Relaxed structures from a DFT study of NH3 adsorbed on Mo(110) precovered with 6.2 Br per nm²

They can include metastable forms and reference structures, such as a clean host or a free molecule. Learned potentials proposed many of the starting structures, and made any amorphous part.

A slab (Br7H3Mo64N), relaxed in rev-vdW-DF2 with the first 32 atoms held:
75
Lattice="10.9074 0 0 -3.6358 10.2836 0 0 0 22.5" pbc="T T F"
Mo 0 0 6
Mo 2.727 0 6
Mo 5.454 0 6
Mo 8.181 0 6
Mo -0.909 2.571 6
Mo 1.818 2.571 6
Mo 4.545 2.571 6
Mo 7.272 2.571 6
Mo -1.818 5.142 6
Mo 0.909 5.142 6
Mo 3.636 5.142 6
Mo 6.363 5.142 6
Mo -2.727 7.713 6
Mo 0 7.713 6
Mo 2.727 7.713 6
Mo 5.454 7.713 6
Mo 0.909 1.285 8.226
Mo 3.636 1.285 8.226
Mo 6.363 1.285 8.226
Mo 9.089 1.285 8.226
Mo 0 3.856 8.226
Mo 2.727 3.856 8.226
Mo 5.454 3.856 8.226
Mo 8.181 3.856 8.226
Mo -0.909 6.427 8.226
Mo 1.818 6.427 8.226
Mo 4.545 6.427 8.226
Mo 7.272 6.427 8.226
Mo -1.818 8.998 8.226
Mo 0.909 8.998 8.226
Mo 3.636 8.998 8.226
Mo 6.363 8.998 8.226
Mo 0.003 0.003 10.447
Mo 1.794 2.588 10.42
Mo 7.283 2.559 10.45
Mo 3.634 5.138 10.447
Mo 0.015 7.706 10.45
Mo 5.446 0.006 10.457
Mo 8.18 0.003 10.472
Mo 4.557 2.561 10.472
Mo 9.992 2.581 10.464
Mo -1.807 5.134 10.499
Mo 0.898 5.145 10.464
Mo 6.368 5.142 10.478
Mo -2.725 7.707 10.479
Mo 2.724 7.713 10.472
Mo 5.437 7.725 10.451
Mo -0.895 10.275 10.472
Mo 3.55 1.347 12.538
Mo 3.602 9.022 12.546
Mo 0.871 1.255 12.622
Mo 9.111 1.278 12.566
Mo 5.512 3.829 12.576
Mo 2.742 3.903 12.623
Mo 1.833 6.41 12.566
Mo 7.208 6.472 12.576
Mo -1.773 8.953 12.576
Mo 6.359 1.295 12.725
Mo 0.09 3.793 12.68
Mo 8.166 3.849 12.711
Mo -0.906 6.444 12.711
Mo 4.541 6.414 12.728
Mo 0.899 8.998 12.725
Mo 6.374 9.006 12.729
Br 4.664 0.558 14.757
Br 8.038 1.975 14.847
Br 4.232 4.521 14.788
Br 8.32 5.687 14.79
Br 0.818 7.188 14.848
Br 4.718 8.233 14.771
Br -2.853 9.929 14.788
N 0.201 3.715 14.973
H 0.991 3.13 15.265
H -0.654 3.31 15.374
H 0.335 4.651 15.373

A slab (Br7H3Mo64N), relaxed in rev-vdW-DF2 with the first 32 atoms held:
75
Lattice="10.9074 0 0 -3.6358 10.2836 0 0 0 22.5" pbc="T T F"
Mo 0 0 6
Mo 2.727 0 6
Mo 5.454 0 6
Mo 8.181 0 6
Mo -0.909 2.571 6
Mo 1.818 2.571 6
Mo 4.545 2.571 6
Mo 7.272 2.571 6
Mo -1.818 5.142 6
Mo 0.909 5.142 6
Mo 3.636 5.142 6
Mo 6.363 5.142 6
Mo -2.727 7.713 6
Mo 0 7.713 6
Mo 2.727 7.713 6
Mo 5.454 7.713 6
Mo 0.909 1.285 8.226
Mo 3.636 1.285 8.226
Mo 6.363 1.285 8.226
Mo 9.089 1.285 8.226
Mo 0 3.856 8.226
Mo 2.727 3.856 8.226
Mo 5.454 3.856 8.226
Mo 8.181 3.856 8.226
Mo -0.909 6.427 8.226
Mo 1.818 6.427 8.226
Mo 4.545 6.427 8.226
Mo 7.272 6.427 8.226
Mo -1.818 8.998 8.226
Mo 0.909 8.998 8.226
Mo 3.636 8.998 8.226
Mo 6.363 8.998 8.226
Mo -1.809 5.137 10.401
Mo 5.481 7.697 10.442
Mo 5.446 0.003 10.479
Mo 10.904 0.002 10.453
Mo -0.905 2.586 10.458
Mo 1.829 2.563 10.495
Mo 4.549 2.567 10.47
Mo 7.273 2.575 10.457
Mo 0.905 5.133 10.467
Mo 3.638 5.141 10.461
Mo 6.355 5.141 10.474
Mo -0.008 7.711 10.451
Mo 2.731 7.707 10.467
Mo 8.172 7.724 10.477
Mo -0.904 10.277 10.47
Mo 4.556 10.28 10.471
Mo 7.36 6.357 12.513
Mo 3.701 8.944 12.526
Mo 0.958 1.264 12.627
Mo 9.071 1.285 12.577
Mo 5.383 3.857 12.602
Mo -0.143 3.953 12.613
Mo -0.847 6.429 12.649
Mo 1.793 6.454 12.569
Mo -1.871 9.082 12.606
Mo 3.646 1.285 12.711
Mo 6.363 1.292 12.695
Mo 2.779 3.842 12.668
Mo 8.198 3.793 12.653
Mo 4.557 6.421 12.735
Mo 0.904 8.986 12.701
Mo 6.381 9.006 12.776
Br 1.002 3.047 14.737
Br 6.3 7.099 14.749
Br 6.695 3.177 14.796
Br 2.956 5.883 14.832
Br -0.798 8.061 14.791
Br 2.617 9.657 14.766
Br 9.725 0.325 14.915
N 3.619 1.298 14.999
H 2.769 0.848 15.353
H 4.426 0.797 15.389
H 3.642 2.258 15.359

A slab (Br7H3Mo64N), relaxed in rev-vdW-DF2 with the first 32 atoms held:
75
Lattice="10.9074 0 0 -3.6358 10.2836 0 0 0 22.5" pbc="T T F"
Mo 0 0 6
Mo 2.727 0 6
Mo 5.454 0 6
Mo 8.181 0 6
Mo -0.909 2.571 6
Mo 1.818 2.571 6
Mo 4.545 2.571 6
Mo 7.272 2.571 6
Mo -1.818 5.142 6
Mo 0.909 5.142 6
Mo 3.636 5.142 6
Mo 6.363 5.142 6
Mo -2.727 7.713 6
Mo 0 7.713 6
Mo 2.727 7.713 6
Mo 5.454 7.713 6
Mo 0.909 1.285 8.226
Mo 3.636 1.285 8.226
Mo 6.363 1.285 8.226
Mo 9.089 1.285 8.226
Mo 0 3.856 8.226
Mo 2.727 3.856 8.226
Mo 5.454 3.856 8.226
Mo 8.181 3.856 8.226
Mo -0.909 6.427 8.226
Mo 1.818 6.427 8.226
Mo 4.545 6.427 8.226
Mo 7.272 6.427 8.226
Mo -1.818 8.998 8.226
Mo 0.909 8.998 8.226
Mo 3.636 8.998 8.226
Mo 6.363 8.998 8.226
Mo -1.81 5.135 10.401
Mo 5.477 7.692 10.442
Mo 5.448 0.006 10.479
Mo -0.902 2.577 10.468
Mo 1.829 2.563 10.495
Mo 4.553 2.568 10.47
Mo 7.271 2.579 10.451
Mo 0.896 5.133 10.458
Mo 3.633 5.144 10.453
Mo 6.349 5.146 10.477
Mo -2.729 7.72 10.474
Mo -0.003 7.71 10.456
Mo 2.734 7.703 10.471
Mo -3.634 10.282 10.461
Mo -0.904 10.282 10.47
Mo 4.551 10.282 10.467
Mo 7.367 6.368 12.513
Mo 3.709 8.955 12.526
Mo 9.055 1.3 12.569
Mo 2.763 3.816 12.627
Mo 8.2 3.797 12.649
Mo 5.356 3.879 12.606
Mo -0.139 3.959 12.613
Mo 1.813 6.445 12.577
Mo -1.841 9.063 12.601
Mo 0.939 1.24 12.669
Mo 3.639 1.275 12.711
Mo 6.373 1.295 12.701
Mo -0.844 6.432 12.653
Mo 0.903 8.996 12.695
Mo 6.372 8.988 12.734
Mo 4.543 6.407 12.776
Br 1.1 3.187 14.738
Br 6.314 7.119 14.749
Br 9.99 0.397 14.83
Br 6.676 3.207 14.791
Br -0.764 8.053 14.797
Br 2.675 9.741 14.766
Br 2.936 6.154 14.915
N 3.614 1.288 15
H 4.336 0.672 15.388
H 2.706 0.973 15.355
H 3.781 2.235 15.357
